Relaxed structures from a DFT study of these cases:
- tricarbonyl(trimethylenemethane)ruthenium adsorbed on a full inhibitor layer of (3-aminopropyl)triethoxysilane (bound by APTES + H* → SiC7H18NO2* + C2H6O; 1.4 per nm²) on amorphous SiO2 with 4.1 OH per nm²
- the reaction [C7H18NO2Si]* + Ru(tmm)(CO)3 → [C7H18NO2Si]Ru(tmm)(CO)2* + CO (Ru(tmm)(CO)3 = tricarbonyl(trimethylenemethane)ruthenium) at a full inhibitor layer of (3-aminopropyl)triethoxysilane (bound by APTES + H* → SiC7H18NO2* + C2H6O; 1.4 per nm²) on amorphous SiO2 with 4.1 OH per nm²
- the reaction O-H* + Ru(tmm)(CO)3 → O-Ru(CO)3(tmm·H)* (Ru(tmm)(CO)3 = tricarbonyl(trimethylenemethane)ruthenium) at a full inhibitor layer of (3-aminopropyl)triethoxysilane (bound by APTES + H* → SiC7H18NO2* + C2H6O; 1.4 per nm²) on amorphous SiO2 with 4.1 OH per nm²
- the reaction Ru(tmm)(CO)3 → Ru(tmm)(CO)2* + CO (Ru(tmm)(CO)3 = tricarbonyl(trimethylenemethane)ruthenium) at a full inhibitor layer of (3-aminopropyl)triethoxysilane (bound by APTES + H* → SiC7H18NO2* + C2H6O; 1.4 per nm²) on amorphous SiO2 with 4.1 OH per nm²
- tricarbonyl(trimethylenemethane)ruthenium adsorbed on a full inhibitor layer of (3-aminopropyl)triethoxysilane (bound by APTES + H* → SiC7H18NO2* + C2H6O; 1.4 per nm²), less one molecule per cell, on amorphous SiO2 with 4.1 OH per nm²
- the reaction O-H* + Ru(tmm)(CO)3 → O-Ru(CO)3(tmm·H)* (Ru(tmm)(CO)3 = tricarbonyl(trimethylenemethane)ruthenium) at a full inhibitor layer of (3-aminopropyl)triethoxysilane (bound by APTES + H* → SiC7H18NO2* + C2H6O; 1.4 per nm²), less one molecule per cell, on amorphous SiO2 with 4.1 OH per nm²
- the reaction Ru(tmm)(CO)3 → Ru(tmm)(CO)2* + CO (Ru(tmm)(CO)3 = tricarbonyl(trimethylenemethane)ruthenium) at a full inhibitor layer of (3-aminopropyl)triethoxysilane (bound by APTES + H* → SiC7H18NO2* + C2H6O; 1.4 per nm²), less one molecule per cell, on amorphous SiO2 with 4.1 OH per nm²
- the reaction [C7H18NO2Si]* + Ru(tmm)(CO)3 → [C7H18NO2Si]Ru(tmm)(CO)2* + CO (Ru(tmm)(CO)3 = tricarbonyl(trimethylenemethane)ruthenium) at a full inhibitor layer of (3-aminopropyl)triethoxysilane (bound by APTES + H* → SiC7H18NO2* + C2H6O; 1.4 per nm²), less one molecule per cell, on amorphous SiO2 with 4.1 OH per nm²

They can include metastable forms and reference structures, such as a clean host or a free molecule. Learned potentials proposed many of the starting structures, and made any amorphous part.

A slab (C21H52N2O67RuSi31), relaxed in r2SCAN+rVV10 with the first 34 atoms held:
174
Lattice="12.0481 0 0 -0.1842 12.0409 0 0 0 32.5" pbc="T T F"
H 6.495 8.504 6
H 1.397 2.37 6.221
H 5.891 4.253 6.189
H 11.44 11.547 6.236
O 0.269 11.591 6.618
O 0.771 2.226 6.933
O 8.161 3.645 7.092
H 10.633 4.226 7.212
Si 6.606 3.958 7.436
Si 6.571 8.685 7.449
Si 0.771 0.764 7.654
O 7.192 10.182 7.744
H 2.94 4.14 7.884
Si 9.444 3.98 8.027
O 5.941 2.668 8.148
O 7.549 7.546 8.092
O 5.076 8.57 8.086
O 2.237 0.405 8.21
O 6.488 5.182 8.481
O 9.145 0.083 8.704
O 11.695 0.874 8.784
O 9.067 5.368 8.81
O 3.884 10.753 8.875
O 9.703 2.679 8.951
Si 7.654 6.183 8.968
Si 7.948 10.878 9.001
Si 3.326 0.06 9.347
Si 10.2 1.178 9.301
Si 4.285 9.267 9.312
O 8.806 9.659 9.647
O 2.968 8.441 9.835
O 6.863 11.426 10.101
O 5.329 9.28 10.562
O 2.308 11.819 10.685
Si 2.997 4.277 9.322
O 2.975 5.869 9.481
O 4.473 1.161 9.657
Si 5.362 2.515 9.677
O 4.364 3.738 9.993
O 1.769 3.53 10.079
O 7.339 6.43 10.54
Si 2.833 7.026 10.565
O 10.291 1.074 10.904
O 6.488 2.616 10.859
O 1.361 6.867 11.224
Si 9.187 9.47 11.215
O 11.664 3.242 11.481
O 10.664 10.02 11.475
Si 1.226 3.299 11.588
O 4.115 7.02 11.575
O 9.002 7.967 11.747
Si 7.08 11.476 11.703
O 8.986 3.157 11.821
Si 10.398 2.341 11.919
Si 4.956 8.389 11.911
Si 7.67 7.066 11.99
Si 1.989 0.3 12.126
O 7.909 0.843 12.092
Si 7.554 2.417 12.079
O 8.156 10.346 12.107
O 1.918 1.941 12.203
O 0.302 11.829 12.318
O 1.584 4.612 12.492
O 6.392 7.95 12.509
Si 1.096 6.158 12.658
O 5.812 11.26 12.681
O 3.947 9.25 12.833
Si 11.423 10.604 12.773
O 7.999 6.002 13.148
O 11.637 6.206 13.252
O 0.261 9.357 13.283
O 2.719 11.624 13.264
O 10.72 1.819 13.401
H 3.456 3.916 13.394
O 7.079 2.721 13.602
O 1.902 7.159 13.675
Si 3.337 10.27 13.935
O 10.386 11.226 13.869
H 5.351 5.159 14.091
H 7.799 10.026 14.116
Si 1.133 8.464 14.314
Si 5.933 11.203 14.329
Si 10.307 0.691 14.478
C 3.679 3.905 14.455
H 4.265 2.997 14.644
H 3.918 6.024 14.624
Si 8.361 5.989 14.743
O 8.763 0.933 14.846
C 4.513 5.123 14.797
O 7.148 10.252 14.79
O 6.211 0.653 14.907
Si 7.372 1.782 14.94
H 1.894 3.043 14.93
Si 11.326 6.466 14.855
O 2.264 9.473 14.862
O 4.528 10.685 14.926
O 9.763 6.782 14.997
N 2.396 3.888 15.196
O 8.63 4.494 15.236
O 0.081 7.82 15.362
H 0.709 4.877 15.495
O 7.23 6.797 15.562
O 11.851 5.205 15.721
O 11.238 0.895 15.774
H 8.03 3.946 15.792
H 2.607 3.748 16.18
C 5.059 5.101 16.23
H 10.668 9.97 16.189
O 7.264 2.567 16.328
H 5.721 4.238 16.361
O 5.069 7.986 16.375
O 3.812 1.68 16.619
Si 5.981 6.656 16.596
H 3.621 9.301 16.844
H 9.002 10.057 16.759
H 0.454 3.049 16.935
H 4.248 4.992 16.959
H 2.6 6.997 16.965
O 0.798 11.509 16.953
C 10.044 10.045 17.085
Si 11.631 0.276 17.228
C 4.798 1.753 17.185
C 4.138 8.479 17.332
H 9.387 3.267 17.485
H 9.964 7.951 17.523
H 1.526 9.7 17.533
H 1.782 2.13 17.612
O 6.781 10.747 17.623
H 3.378 11.358 17.705
C 6.638 11.877 17.663
H 8.436 4.73 17.814
C 3.137 7.441 17.808
O 10.3 11.29 17.775
C 0.86 2.652 17.871
H 11.881 5.105 17.991
C 10.314 8.871 17.998
C 1.354 10.684 17.975
Ru 6.465 1.664 18.126
O 6.496 6.566 18.151
H 7.686 8.266 18.207
H 11.38 8.761 18.2
H 4.683 8.895 18.187
C 8.919 3.867 18.265
C 11.909 1.644 18.448
H 2.097 4.334 18.366
H 3.626 6.643 18.372
H 2.403 7.908 18.47
C 2.645 11.266 18.507
H 10.989 2.163 18.714
C 1.203 3.83 18.775
H 0.638 10.553 18.796
H 2.654 0.212 18.942
H 9.729 4.218 18.916
N 0.06 4.73 18.91
C 7.112 7.626 18.884
H 9.789 9 18.945
H 6.403 4.534 18.96
H 9.217 1.317 19.083
C 7.975 3.08 19.106
H 6.328 8.244 19.334
H 3.059 10.62 19.285
H 0.25 1.213 19.38
C 6.676 3.572 19.376
C 8.3 1.752 19.456
H 0.3 5.52 19.498
H 8.833 6.495 19.538
C 5.608 1.032 19.639
H 1.479 3.465 19.771
C 7.996 7.048 19.965
H 6.181 3.308 20.304
H 7.942 1.327 20.387
O 5.073 0.643 20.574
H 7.422 6.371 20.601
H 8.397 7.848 20.591

A slab (C14H46N2O64Si31), relaxed in r2SCAN+rVV10 with the first 34 atoms held:
157
Lattice="12.0481 0 0 -0.1842 12.0409 0 0 0 27.5" pbc="T T F"
H 6.495 8.504 6
H 1.397 2.37 6.221
H 5.891 4.253 6.189
H 11.44 11.547 6.235
O 0.269 11.591 6.618
O 0.771 2.226 6.933
O 8.161 3.645 7.092
H 10.633 4.226 7.212
Si 6.606 3.958 7.436
Si 6.571 8.685 7.449
Si 0.771 0.764 7.654
O 7.192 10.182 7.743
H 2.94 4.14 7.884
Si 9.444 3.98 8.027
O 5.941 2.668 8.148
O 7.549 7.546 8.092
O 5.076 8.57 8.086
O 2.237 0.405 8.21
O 6.488 5.182 8.481
O 9.145 0.083 8.704
O 11.695 0.874 8.784
O 9.067 5.368 8.81
O 3.884 10.753 8.875
O 9.703 2.679 8.951
Si 7.654 6.183 8.968
Si 7.948 10.878 9
Si 3.326 0.06 9.347
Si 10.2 1.178 9.301
Si 4.285 9.267 9.312
O 8.806 9.659 9.647
O 2.968 8.441 9.835
O 6.863 11.426 10.101
O 5.329 9.28 10.562
O 2.308 11.819 10.685
Si 3.025 4.297 9.325
O 3.019 5.889 9.478
O 4.471 1.163 9.659
Si 5.371 2.51 9.673
O 4.386 3.742 9.992
O 1.801 3.581 10.118
O 7.297 6.46 10.515
Si 2.844 7.027 10.58
O 6.524 2.607 10.824
O 10.351 1.099 10.901
Si 9.169 9.46 11.219
O 1.389 6.797 11.267
O 11.716 3.293 11.527
O 10.658 9.983 11.475
Si 1.282 3.316 11.625
O 4.114 7.046 11.601
O 8.987 7.954 11.748
Si 7.092 11.508 11.706
O 9.034 3.172 11.774
Si 10.447 2.368 11.914
Si 4.97 8.404 11.927
O 7.984 0.86 12.049
Si 7.605 2.431 12.032
Si 7.651 7.054 11.968
Si 1.979 0.29 12.122
O 8.13 10.338 12.107
O 1.928 1.928 12.208
O 0.296 11.807 12.308
O 6.4 7.949 12.526
O 1.688 4.578 12.604
Si 1.147 6.127 12.73
O 5.832 11.393 12.714
Si 11.415 10.583 12.766
O 4.005 9.285 12.875
O 7.96 5.895 13.025
O 11.696 6.108 13.349
O 0.256 9.353 13.316
O 2.699 11.623 13.266
O 10.777 1.822 13.393
O 7.109 2.761 13.537
O 1.925 7.177 13.711
O 10.344 11.22 13.818
Si 3.352 10.299 13.957
H 7.773 10.139 14.161
Si 10.325 0.682 14.446
H 0.954 3.381 14.376
Si 1.134 8.466 14.354
Si 5.93 11.37 14.371
Si 8.491 5.689 14.544
O 9.199 4.224 14.617
H 5.098 3.989 14.674
O 8.8 0.999 14.831
O 7.12 10.375 14.829
Si 7.443 1.908 14.921
H 2.996 2.525 14.883
H 2.998 5.133 14.884
Si 11.248 6.48 14.905
O 9.654 6.796 14.891
O 2.278 9.485 14.877
O 4.518 10.815 14.931
O 6.245 0.807 14.976
H 10.001 4.217 15.164
N 1.088 3.318 15.38
O 0.056 7.804 15.374
C 2.533 3.163 15.648
O 7.263 5.881 15.556
O 11.291 0.799 15.727
H 0.595 2.472 15.659
C 4.789 4.24 15.694
C 3.275 4.489 15.721
H 0.214 4.523 15.776
O 11.491 5.234 15.894
H 9.86 9.891 15.931
H 2.263 0.223 16.13
O 7.367 2.749 16.269
H 5.027 3.349 16.286
O 4.926 6.922 16.35
H 6.171 8.574 16.282
Si 5.866 5.597 16.357
H 4.446 8.882 16.433
H 2.635 2.641 16.602
H 2.966 5.025 16.625
H 8.145 3.183 16.744
C 5.256 8.242 16.781
C 10.006 9.862 17.016
H 1.661 10.853 17.114
H 9.818 4.69 17.245
C 1.901 11.919 17.158
Si 11.478 0.278 17.287
H 10.321 8.85 17.272
O 11.101 10.712 17.369
H 8.346 11.195 17.425
H 7.96 9.482 17.494
H 3.98 11.634 17.574
O 0.97 0.6 17.702
C 8.726 10.219 17.737
H 9.418 1.42 17.755
N 9.144 4.136 17.769
H 11.502 3.099 17.864
O 6.391 5.275 17.887
C 3.308 0.112 18.011
H 8.356 4.746 17.983
H 3.548 1.175 18.07
C 10.345 1.3 18.329
C 5.382 8.353 18.287
H 5.518 9.401 18.566
C 10.903 2.686 18.685
H 5.417 3.63 18.66
H 6.234 7.784 18.662
H 4.506 5.148 18.752
H 4.475 7.986 18.774
H 8.878 10.224 18.817
C 5.506 4.706 18.851
C 9.805 3.692 19.006
H 2.961 11.78 19.023
H 10.07 0.765 19.242
H 11.587 2.596 19.532
H 9.054 3.225 19.65
H 10.228 4.541 19.559
C 6.048 4.955 20.239
H 7.047 4.527 20.341
H 6.109 6.024 20.444
H 5.401 4.494 20.987

A slab (C21H52N2O67RuSi31), relaxed in r2SCAN+rVV10 with the first 34 atoms held:
174
Lattice="12.0481 0 0 -0.1842 12.0409 0 0 0 32.5" pbc="T T F"
H 6.495 8.504 6
H 1.397 2.37 6.221
H 5.891 4.253 6.189
H 11.44 11.547 6.236
O 0.269 11.591 6.618
O 0.771 2.226 6.933
O 8.161 3.645 7.092
H 10.633 4.226 7.212
Si 6.606 3.958 7.436
Si 6.571 8.685 7.449
Si 0.771 0.764 7.654
O 7.192 10.182 7.744
H 2.94 4.14 7.884
Si 9.444 3.98 8.027
O 5.941 2.668 8.148
O 7.549 7.546 8.092
O 5.076 8.57 8.086
O 2.237 0.405 8.21
O 6.488 5.182 8.481
O 9.145 0.083 8.704
O 11.695 0.874 8.784
O 9.067 5.368 8.81
O 3.884 10.753 8.875
O 9.703 2.679 8.951
Si 7.654 6.183 8.968
Si 7.948 10.878 9.001
Si 3.326 0.06 9.347
Si 10.2 1.178 9.301
Si 4.285 9.267 9.312
O 8.806 9.659 9.647
O 2.968 8.441 9.835
O 6.863 11.426 10.101
O 5.329 9.28 10.562
O 2.308 11.819 10.685
Si 3.028 4.314 9.326
O 3.004 5.904 9.494
O 4.465 1.17 9.661
Si 5.366 2.516 9.669
O 4.39 3.755 9.987
O 1.81 3.603 10.13
O 7.322 6.455 10.522
Si 2.827 7.036 10.606
O 6.526 2.616 10.81
O 10.355 1.114 10.9
Si 9.174 9.477 11.219
O 1.383 6.778 11.319
O 11.727 3.315 11.511
O 10.653 10.035 11.457
Si 1.293 3.335 11.633
O 4.106 7.056 11.616
O 9.008 7.971 11.75
Si 7.095 11.516 11.703
O 9.038 3.191 11.759
Si 10.455 2.395 11.896
Si 4.982 8.404 11.931
O 7.991 0.87 12.029
Si 7.612 2.441 12.009
Si 7.684 7.052 11.975
Si 1.993 0.314 12.116
O 8.131 10.346 12.112
O 1.955 1.953 12.214
O 0.294 11.875 12.287
O 6.415 7.932 12.522
O 1.687 4.569 12.654
Si 11.438 10.629 12.732
O 5.834 11.407 12.707
Si 1.141 6.125 12.801
O 4.027 9.299 12.882
O 8.042 5.903 13.03
O 0.342 9.411 13.193
O 2.713 11.649 13.259
O 10.795 1.859 13.374
O 7.108 2.768 13.51
O 11.735 6.037 13.512
O 1.927 7.209 13.739
O 10.389 11.25 13.818
Si 3.363 10.321 13.951
H 7.776 10.149 14.145
Si 1.131 8.532 14.306
Si 10.344 0.717 14.421
H 0.872 3.58 14.423
Si 5.932 11.373 14.364
O 9.294 4.22 14.609
Si 8.546 5.672 14.558
H 5.07 3.83 14.68
O 8.807 1.005 14.788
H 3.009 5.052 14.841
O 7.123 10.378 14.817
Si 7.444 1.905 14.883
H 2.807 2.454 14.921
O 2.276 9.529 14.866
O 4.524 10.829 14.935
O 6.248 0.812 14.959
O 9.672 6.784 14.968
Si 11.287 6.53 15.062
O -0.008 7.98 15.295
N 0.992 3.386 15.417
H 9.644 4.019 15.489
O 7.278 5.777 15.534
H 0.427 2.553 15.629
O 11.3 0.915 15.713
C 2.448 3.143 15.689
C 4.763 4.12 15.691
C 3.258 4.431 15.703
H 9.548 9.57 15.694
H 0.549 4.252 15.897
H 6.196 8.455 16.107
H 2.109 0.195 16.25
O 7.373 2.756 16.223
O 11.722 5.518 16.206
H 4.967 3.242 16.313
Si 5.885 5.472 16.334
O 4.964 6.806 16.311
H 4.485 8.77 16.384
H 2.969 5.008 16.582
H 2.509 2.643 16.656
H 8.169 3.187 16.685
C 5.322 8.139 16.685
C 9.868 9.617 16.738
O 10.932 10.564 16.835
H 2.432 7.394 16.896
H 10.302 8.649 16.989
H 1.644 10.741 17.149
Si 11.307 0.088 17.169
C 1.755 11.823 17.255
H 0.439 8.838 17.397
H 8.18 10.818 17.385
H 10.013 4.535 17.487
H 7.989 9.076 17.538
H 9.15 1.039 17.579
C 8.699 9.895 17.647
N 9.156 4.017 17.692
H 3.842 11.78 17.728
O 0.735 0.338 17.795
H 8.426 4.715 17.848
O 6.411 5.135 17.854
C 2.332 6.996 17.9
H 11.235 2.714 18.1
C 3.097 0.108 18.166
C 10.029 0.899 18.221
H 3.173 6.412 18.248
C 5.567 8.296 18.173
H 3.183 1.185 18.321
Ru 0.324 6.132 18.351
C 0.416 8.395 18.38
H 5.771 9.347 18.395
H 6.418 7.702 18.509
H 4.55 4.585 18.618
H 5.81 3.348 18.679
C 1.003 4.422 18.733
H 4.687 7.997 18.743
H 9.01 9.934 18.693
C 10.496 2.256 18.766
C 5.62 4.42 18.805
C 9.368 3.262 18.945
C 1.556 7.703 18.866
H 9.704 0.256 19.041
O 1.593 3.498 19.106
H 11.793 8.858 19.095
H 2.772 11.678 19.14
H 8.433 2.749 19.189
C 10.689 6.202 19.186
H 11.022 2.108 19.71
H 9.596 3.938 19.772
O 9.75 6.434 19.823
C 1.324 6.964 20.077
C 5.981 4.875 20.2
H 5.75 5.932 20.333
H 7.049 4.736 20.382
H 2.119 6.34 20.469
H 0.662 7.389 20.822
H 5.424 4.298 20.94
C 11.512 4.295 21.851
O -0.07 5.115 22.466

A slab (C20H52N2O66RuSi31), relaxed in r2SCAN+rVV10 with the first 34 atoms held:
172
Lattice="12.0481 0 0 -0.1842 12.0409 0 0 0 32.5" pbc="T T F"
H 6.495 8.504 6
H 1.397 2.37 6.221
H 5.891 4.253 6.189
H 11.44 11.547 6.236
O 0.269 11.591 6.618
O 0.771 2.226 6.933
O 8.161 3.645 7.092
H 10.633 4.226 7.212
Si 6.606 3.958 7.436
Si 6.571 8.685 7.449
Si 0.771 0.764 7.654
O 7.192 10.182 7.744
H 2.94 4.14 7.884
Si 9.444 3.98 8.027
O 5.941 2.668 8.148
O 7.549 7.546 8.092
O 5.076 8.57 8.086
O 2.237 0.405 8.21
O 6.488 5.182 8.481
O 9.145 0.083 8.704
O 11.695 0.874 8.784
O 9.067 5.368 8.81
O 3.884 10.753 8.875
O 9.703 2.679 8.951
Si 7.654 6.183 8.968
Si 7.948 10.878 9.001
Si 3.326 0.06 9.347
Si 10.2 1.178 9.301
Si 4.285 9.267 9.312
O 8.806 9.659 9.647
O 2.968 8.441 9.835
O 6.863 11.426 10.101
O 5.329 9.28 10.562
O 2.308 11.819 10.685
Si 3.028 4.314 9.325
O 3.008 5.904 9.493
O 4.465 1.17 9.661
Si 5.367 2.516 9.669
O 4.39 3.754 9.987
O 1.81 3.605 10.129
O 7.32 6.455 10.522
Si 2.828 7.035 10.604
O 6.527 2.617 10.809
O 10.355 1.113 10.9
Si 9.173 9.476 11.22
O 1.382 6.777 11.314
O 11.727 3.315 11.511
O 10.652 10.031 11.458
Si 1.293 3.335 11.632
O 4.105 7.056 11.617
Si 7.095 11.516 11.703
O 9.039 3.191 11.758
O 9.005 7.97 11.75
Si 10.456 2.395 11.896
Si 4.98 8.405 11.932
O 7.99 0.871 12.029
Si 7.612 2.442 12.008
Si 7.681 7.051 11.976
Si 1.991 0.315 12.116
O 8.131 10.346 12.112
O 1.955 1.954 12.212
O 0.292 11.877 12.284
O 6.413 7.933 12.524
O 1.686 4.569 12.653
Si 11.438 10.629 12.731
O 5.834 11.406 12.707
Si 1.141 6.126 12.797
O 4.026 9.301 12.881
O 8.035 5.901 13.033
O 0.346 9.415 13.194
O 2.709 11.649 13.26
O 10.796 1.858 13.374
O 7.109 2.773 13.508
O 11.733 6.04 13.504
O 1.928 7.209 13.736
O 10.388 11.249 13.817
Si 3.362 10.323 13.951
H 7.772 10.149 14.149
Si 1.133 8.532 14.305
Si 10.341 0.716 14.42
H 0.855 3.568 14.422
Si 5.931 11.377 14.364
H 5.057 3.876 14.634
O 9.294 4.221 14.607
Si 8.545 5.674 14.559
O 8.804 1.007 14.786
H 2.991 5.072 14.84
O 7.124 10.388 14.823
Si 7.442 1.909 14.882
H 2.807 2.469 14.896
O 2.278 9.528 14.868
O 4.522 10.834 14.934
O 6.244 0.818 14.955
O 9.672 6.787 14.961
Si 11.287 6.531 15.055
O -0.007 7.979 15.292
N 0.99 3.384 15.416
H 9.671 4.031 15.477
O 7.284 5.779 15.543
H 0.431 2.55 15.641
O 11.294 0.909 15.714
C 2.45 3.15 15.673
C 4.76 4.137 15.654
C 3.253 4.441 15.691
H 9.534 9.585 15.712
H 0.547 4.253 15.893
H 6.244 8.441 16.12
O 7.37 2.759 16.222
O 11.718 5.514 16.196
H 2.1 0.201 16.251
H 4.973 3.244 16.252
Si 5.878 5.477 16.323
O 4.97 6.82 16.295
H 4.534 8.795 16.352
H 2.524 2.641 16.635
H 2.972 5.007 16.581
H 8.163 3.184 16.696
C 5.349 8.146 16.676
C 9.875 9.61 16.75
H 2.463 7.375 16.936
O 10.936 10.559 16.851
H 10.319 8.64 16.972
Si 11.301 0.086 17.172
H 1.642 10.751 17.158
C 1.75 11.834 17.258
H 0.479 8.833 17.402
H 8.184 10.78 17.449
H 9.983 4.532 17.504
H 9.144 1.045 17.573
H 8.021 9.032 17.587
N 9.133 4.006 17.72
C 8.722 9.861 17.688
H 3.838 11.804 17.727
O 0.728 0.347 17.798
O 6.378 5.125 17.848
H 8.399 4.698 17.879
C 2.338 6.97 17.934
H 11.225 2.711 18.101
C 3.092 0.128 18.167
C 10.018 0.898 18.219
C 5.56 8.302 18.169
H 3.172 1.206 18.319
Ru 0.312 6.126 18.348
H 3.169 6.377 18.294
C 0.428 8.387 18.383
H 5.789 9.346 18.393
H 4.522 4.477 18.546
H 6.383 7.684 18.53
H 5.842 3.307 18.648
H 4.656 8.032 18.716
H 9.057 9.891 18.727
C 10.492 2.249 18.771
C 0.966 4.412 18.751
C 5.591 4.368 18.77
C 1.552 7.681 18.889
H 9.686 0.254 19.036
C 9.37 3.258 18.971
O 1.543 3.488 19.147
H 11.798 8.858 19.085
H 2.771 11.7 19.142
H 8.439 2.747 19.238
C 10.666 6.211 19.16
H 11.031 2.088 19.706
H 9.616 3.939 19.789
O 9.722 6.451 19.784
C 1.291 6.939 20.093
C 5.878 4.836 20.177
H 5.578 5.877 20.306
H 6.945 4.761 20.396
H 2.072 6.303 20.492
H 0.622 7.367 20.831
H 5.331 4.224 20.897

A slab (C21H52N2O67RuSi31), relaxed in r2SCAN+rVV10 with the first 34 atoms held:
174
Lattice="12.0481 0 0 -0.1842 12.0409 0 0 0 32.5" pbc="T T F"
H 6.495 8.504 6
H 1.397 2.37 6.221
H 5.891 4.253 6.189
H 11.44 11.547 6.236
O 0.269 11.591 6.618
O 0.771 2.226 6.933
O 8.161 3.645 7.092
H 10.633 4.226 7.212
Si 6.606 3.958 7.436
Si 6.571 8.685 7.449
Si 0.771 0.764 7.654
O 7.192 10.182 7.744
H 2.94 4.14 7.884
Si 9.444 3.98 8.027
O 5.941 2.668 8.148
O 7.549 7.546 8.092
O 5.076 8.57 8.086
O 2.237 0.405 8.21
O 6.488 5.182 8.481
O 9.145 0.083 8.704
O 11.695 0.874 8.784
O 9.067 5.368 8.81
O 3.884 10.753 8.875
O 9.703 2.679 8.951
Si 7.654 6.183 8.968
Si 7.948 10.878 9.001
Si 3.326 0.06 9.347
Si 10.2 1.178 9.301
Si 4.285 9.267 9.312
O 8.806 9.659 9.647
O 2.968 8.441 9.835
O 6.863 11.426 10.101
O 5.329 9.28 10.562
O 2.308 11.819 10.685
Si 3.02 4.297 9.328
O 3.025 5.89 9.465
O 4.471 1.163 9.66
Si 5.366 2.512 9.668
O 4.384 3.742 9.992
O 1.804 3.591 10.139
O 7.302 6.444 10.519
Si 2.85 7.023 10.572
O 6.528 2.612 10.807
O 10.336 1.096 10.904
Si 9.179 9.463 11.217
O 1.395 6.802 11.251
O 11.713 3.279 11.519
O 10.662 10 11.477
Si 1.277 3.322 11.646
O 4.126 7.033 11.588
O 8.993 7.954 11.73
Si 7.091 11.493 11.707
O 9.028 3.175 11.793
Si 10.442 2.367 11.914
Si 4.972 8.396 11.921
Si 7.595 2.431 12.018
Si 7.662 7.051 11.965
Si 1.993 0.291 12.13
O 7.959 0.856 12.056
O 8.141 10.338 12.108
O 1.938 1.933 12.223
O 0.306 11.818 12.326
O 6.406 7.947 12.517
O 1.652 4.594 12.618
Si 1.122 6.151 12.715
O 5.833 11.344 12.714
Si 11.412 10.599 12.774
O 3.989 9.263 12.866
O 7.989 5.91 13.045
O 11.66 6.204 13.281
O 0.238 9.366 13.336
O 2.719 11.616 13.269
O 10.749 1.846 13.407
O 7.076 2.762 13.516
O 1.922 7.18 13.705
O 10.336 11.252 13.814
Si 3.345 10.271 13.959
H 7.776 10.078 14.182
H 4.547 5.292 14.392
Si 1.123 8.463 14.359
Si 5.921 11.302 14.369
Si 10.285 0.704 14.45
H 2.458 3.58 14.471
Si 8.404 5.971 14.622
O 8.751 1.016 14.82
O 9.661 6.99 14.805
O 7.125 10.338 14.845
Si 7.361 1.87 14.874
Si 11.224 6.5 14.869
O 2.261 9.486 14.883
O 4.523 10.738 14.944
O 6.199 0.752 14.959
O 8.912 4.512 15.148
H 5.139 3.964 15.369
H 9.87 4.56 15.436
C 4.65 4.944 15.426
O 7.116 6.489 15.43
O 0.07 7.796 15.388
C 2.574 3.542 15.551
O 11.216 0.837 15.758
H 0.75 2.527 15.793
H 3.157 2.653 15.804
O 11.398 5.205 15.761
H 2.653 5.678 15.848
H 9.91 9.907 15.829
H 0.531 4.198 15.954
N 1.211 3.371 16.145
C 3.261 4.795 16.069
H 1.881 0.227 16.163
O 7.227 2.749 16.212
H 7.781 3.55 16.178
Si 5.824 6.062 16.336
O 4.973 7.384 16.743
H 6.07 9.125 16.826
H 8.774 10.844 16.809
C 9.635 10.167 16.854
H 10.772 3.184 17.094
H 8.469 8.396 17.1
C 1.864 0.006 17.241
H 1.292 3.251 17.158
H 3.33 4.733 17.158
H 1.574 10.962 17.347
H 4 0.079 17.395
Si 11.253 0.369 17.351
H 3.668 9.546 17.449
C 5.519 8.469 17.507
O 10.754 10.822 17.474
O 6.525 5.336 17.627
H 10.145 8.25 17.649
C 9.28 8.915 17.614
H 10.78 5.449 17.683
O 0.731 0.656 17.838
C 3.129 0.496 17.903
H 9.11 1.422 17.883
H 3.192 1.584 17.869
H 0.308 7.843 17.956
H 5.206 3.795 18.071
C 10.647 2.937 18.154
H 6.226 8.076 18.247
C 4.398 9.212 18.188
C 10.126 1.503 18.288
H 8.816 4.07 18.254
H 2.01 7.249 18.282
H 11.633 2.994 18.618
C 5.833 4.531 18.587
H 8.967 9.147 18.634
N 10.476 5.332 18.656
C 1.013 7.43 18.668
H 4.79 10.086 18.711
C 9.783 4.022 18.768
H 9.807 6.072 18.844
H 3.888 8.578 18.915
H 3.152 0.196 18.952
H 4.242 5.928 19.009
O 2.149 3.651 19.072
H 6.599 3.968 19.127
H 10.078 1.204 19.34
C 1.343 4.433 19.389
C 5.017 5.373 19.543
H 9.598 3.821 19.825
Ru 0.189 5.77 19.945
H 10.816 8.278 19.856
H 5.655 6.091 20.062
C 0.852 7.731 20.056
H 4.527 4.74 20.284
C 11.555 7.844 20.519
H 2.729 6.787 20.619
C 1.715 6.994 20.937
C 11.597 4.858 21.465
H 11.382 7.981 21.58
H 1.575 7.101 22.006
O 11.267 4.338 22.439
O 6.919 4.772 25.188
C 6.327 3.997 25.75
